Relaxed structures: Fd-3m Ge(100) on Fm-3m CaS(100)

5 cells of Ge(100) on 5 of CaS(100), with [03-1] along [01-3]; the film is strained by +0.5% and +0.5% in the plane and −0.4% along its normal. The learned potential PET-MAD placed the film on the substrate, for up to three pairs of terminations. DFT then relaxed up to 6 Å on each side of the interface, with the rest of the substrate held and the rest of the film rigid, and the same atoms of each slab alone.

The interface (Ca35Ge80H10S35), relaxed in r2SCAN+rVV10:
160
Lattice="4.0193 8.0386 0 -8.0386 4.0193 0 0 0 56" pbc="T T F"
S -2.006 2.008 7.125
S -6.026 6.027 7.125
S -2.006 6.027 7.125
S 2.013 6.027 7.125
S -2.006 10.046 7.125
Ca -4.016 4.017 7.207
Ca 0.003 4.017 7.207
Ca -4.016 8.036 7.207
Ca 0.003 8.036 7.207
Ca -4.016 12.055 7.207
S 0 -0.001 10
Ca -2.007 2.009 9.965
S -4.019 4.019 10
S 0 4.019 10
Ca -6.027 6.028 9.965
Ca -2.007 6.028 9.965
Ca 2.012 6.028 9.965
S -4.019 8.038 10
S 0 8.038 10
Ca -2.007 10.047 9.965
Ca 0 0 12.823
S -2.01 2.01 12.823
Ca -4.019 4.019 12.823
Ca 0 4.019 12.823
S -6.029 6.029 12.823
S -2.01 6.029 12.823
S 2.01 6.029 12.823
Ca -4.019 8.039 12.823
Ca 0 8.039 12.823
S -2.01 10.048 12.823
S 0 0 15.665
Ca -2.01 2.01 15.665
S -4.019 4.019 15.665
S 0 4.019 15.665
Ca -6.029 6.029 15.665
Ca -2.01 6.029 15.665
Ca 2.01 6.029 15.665
S -4.019 8.039 15.665
S 0 8.039 15.665
Ca -2.01 10.048 15.665
Ca 0 0 18.507
S -2.01 2.01 18.507
Ca -4.019 4.019 18.507
Ca 0 4.019 18.507
S -6.029 6.029 18.507
S -2.01 6.029 18.507
S 2.01 6.029 18.507
Ca -4.019 8.039 18.507
Ca 0 8.039 18.507
S -2.01 10.048 18.507
Ca -2.005 2.021 21.344
S -4.022 4.01 21.331
S 0.026 4.036 21.344
Ca -6.021 6.026 21.305
Ca 2.007 6.027 21.325
S 0.007 8.034 21.349
S -4 8.086 21.328
Ca -2 6.015 21.358
Ca -1.986 10.06 21.366
S -4.03 12.018 21.367
S -5.987 6.032 23.991
S -2.071 2.047 24.102
Ca -3.965 7.95 24.116
Ca 0.026 0.111 24.206
Ca -0.007 3.936 24.193
Ca -3.988 4.079 24.183
S -1.951 5.999 24.151
Ca 0.001 8.038 24.165
S 1.977 6.064 24.483
S -1.997 10.093 24.452
Ge -0.957 9.161 26.726
Ge 0.164 1.385 26.878
Ge 1.962 5.767 26.926
Ge -4.657 7.687 26.887
Ge -1.408 3.26 27.35
Ge -3.727 2.841 28.069
Ge -0.282 5.325 28.055
Ge 2.886 7.767 28.187
Ge -2.841 8.616 28.231
Ge -6.031 6.228 28.28
Ge -4.778 4.552 29.549
Ge -1.591 6.93 29.52
Ge 1.519 9.274 29.601
Ge 0.819 3.761 29.712
Ge -3.931 10.246 29.673
Ge -0.854 2.509 31.01
Ge -6.359 3.398 31.043
Ge 2.457 5.003 31.042
Ge -3.185 5.745 30.985
Ge -0.058 8.116 31.037
Ge 0.407 0.936 32.433
Ge -2.004 4.151 32.433
Ge 1.211 6.563 32.433
Ge -4.416 7.367 32.433
Ge -1.2 9.778 32.433
Ge -3.612 2.945 33.842
Ge -0.396 5.357 33.842
Ge -6.024 6.161 33.842
Ge 2.819 7.769 33.842
Ge -2.808 8.572 33.842
Ge -2.406 1.338 35.251
Ge 0.809 3.749 35.251
Ge -4.818 4.553 35.251
Ge -1.602 6.965 35.251
Ge -4.014 10.18 35.251
Ge -0.798 2.543 36.66
Ge -6.425 3.347 36.66
Ge 2.417 4.955 36.66
Ge -3.21 5.759 36.66
Ge 0.005 8.17 36.66
Ge 0.407 0.936 38.069
Ge -2.004 4.151 38.069
Ge 1.211 6.563 38.069
Ge -4.416 7.367 38.069
Ge -1.2 9.778 38.069
Ge -3.612 2.945 39.478
Ge -0.396 5.357 39.478
Ge -6.024 6.161 39.478
Ge 2.819 7.769 39.478
Ge -2.808 8.572 39.478
Ge -2.406 1.338 40.887
Ge 0.809 3.749 40.887
Ge -4.818 4.553 40.887
Ge -1.602 6.965 40.887
Ge -4.014 10.18 40.887
Ge -0.798 2.543 42.297
Ge -6.425 3.347 42.297
Ge 2.417 4.955 42.297
Ge -3.21 5.759 42.297
Ge 0.005 8.17 42.297
Ge 0.412 0.938 43.708
Ge -2 4.153 43.708
Ge 1.216 6.565 43.708
Ge -4.411 7.369 43.708
Ge -1.196 9.78 43.708
Ge -3.606 2.946 45.122
Ge -0.39 5.358 45.122
Ge -6.017 6.162 45.122
Ge 2.825 7.769 45.122
Ge -2.802 8.573 45.122
Ge -2.399 1.339 46.526
Ge 0.817 3.751 46.526
Ge -4.81 4.554 46.526
Ge -1.595 6.966 46.526
Ge -4.006 10.182 46.526
Ge -0.795 2.552 47.895
Ge -6.422 3.356 47.895
Ge 2.421 4.964 47.895
Ge -3.206 5.768 47.895
Ge 0.009 8.179 47.895
H -0.089 1.6 48.846
H -1.519 3.51 48.827
H -7.146 4.313 48.827
H -2.5 4.816 48.846
H 1.697 5.921 48.827
H -3.93 6.725 48.827
H 0.715 7.227 48.846
H -4.912 8.031 48.846
H -0.715 9.137 48.827
H -1.696 10.443 48.846

The strained slab of Fd-3m Ge(100) alone (Ge80H10), relaxed in r2SCAN+rVV10:
90
Lattice="4.0193 8.0386 0 -8.0386 4.0193 0 0 0 35.84" pbc="T T F"
Ge 0.056 1.346 6.804
Ge 1.63 6.113 6.797
Ge -0.599 8.975 7.116
Ge -4.996 8.148 7.547
Ge -1.32 3.282 7.619
Ge -6.134 6.118 8.347
Ge 2.873 7.736 8.319
Ge -3.623 2.825 8.358
Ge -0.184 5.339 8.364
Ge -2.729 8.684 8.35
Ge -4.761 4.554 9.728
Ge -1.549 6.921 9.723
Ge -2.37 1.194 9.847
Ge -3.909 10.278 9.837
Ge 0.887 3.736 9.936
Ge -0.767 2.483 11.25
Ge -6.307 3.366 11.25
Ge -3.16 5.734 11.186
Ge 0.007 8.112 11.246
Ge -5.507 9.007 11.251
Ge -1.944 4.129 12.648
Ge -7.571 4.933 12.648
Ge 1.271 6.541 12.648
Ge -4.356 7.345 12.648
Ge -1.14 9.756 12.648
Ge -3.552 2.924 14.057
Ge -0.337 5.335 14.057
Ge -5.963 6.139 14.057
Ge 2.879 7.747 14.057
Ge -2.748 8.551 14.057
Ge -2.346 1.316 15.466
Ge 0.869 3.727 15.466
Ge -4.758 4.531 15.466
Ge -1.542 6.943 15.466
Ge -3.954 10.158 15.466
Ge -0.738 2.522 16.875
Ge -6.365 3.325 16.875
Ge -3.15 5.737 16.875
Ge 0.065 8.149 16.875
Ge -5.562 8.953 16.875
Ge -1.944 4.129 18.284
Ge -7.571 4.933 18.284
Ge 1.271 6.541 18.284
Ge -4.356 7.345 18.284
Ge -1.14 9.756 18.284
Ge -3.552 2.924 19.693
Ge -0.337 5.335 19.693
Ge -5.963 6.139 19.693
Ge 2.879 7.747 19.693
Ge -2.748 8.551 19.693
Ge -2.346 1.316 21.102
Ge 0.869 3.727 21.102
Ge -4.758 4.531 21.102
Ge -1.542 6.943 21.102
Ge -3.954 10.158 21.102
Ge -0.738 2.522 22.511
Ge -6.365 3.325 22.511
Ge -3.15 5.737 22.511
Ge 0.065 8.149 22.511
Ge -5.562 8.953 22.511
Ge -1.94 4.132 23.922
Ge -7.567 4.936 23.922
Ge 1.276 6.543 23.922
Ge -4.351 7.347 23.922
Ge -1.136 9.759 23.922
Ge -3.546 2.924 25.336
Ge -0.33 5.336 25.336
Ge -5.957 6.14 25.336
Ge 2.885 7.747 25.336
Ge -2.742 8.551 25.336
Ge -2.339 1.317 26.74
Ge 0.877 3.729 26.74
Ge -4.75 4.533 26.74
Ge -1.535 6.944 26.74
Ge -3.946 10.16 26.74
Ge -0.735 2.531 28.11
Ge -6.362 3.334 28.11
Ge -3.146 5.746 28.11
Ge 0.069 8.158 28.11
Ge -5.558 8.961 28.11
H -1.459 3.488 29.041
H -7.086 4.292 29.041
H 1.757 5.899 29.041
H -3.87 6.703 29.041
H -0.655 9.115 29.041
H -0.029 1.578 29.06
H -2.44 4.794 29.06
H 0.775 7.205 29.06
H -4.852 8.009 29.06
H -1.636 10.421 29.06
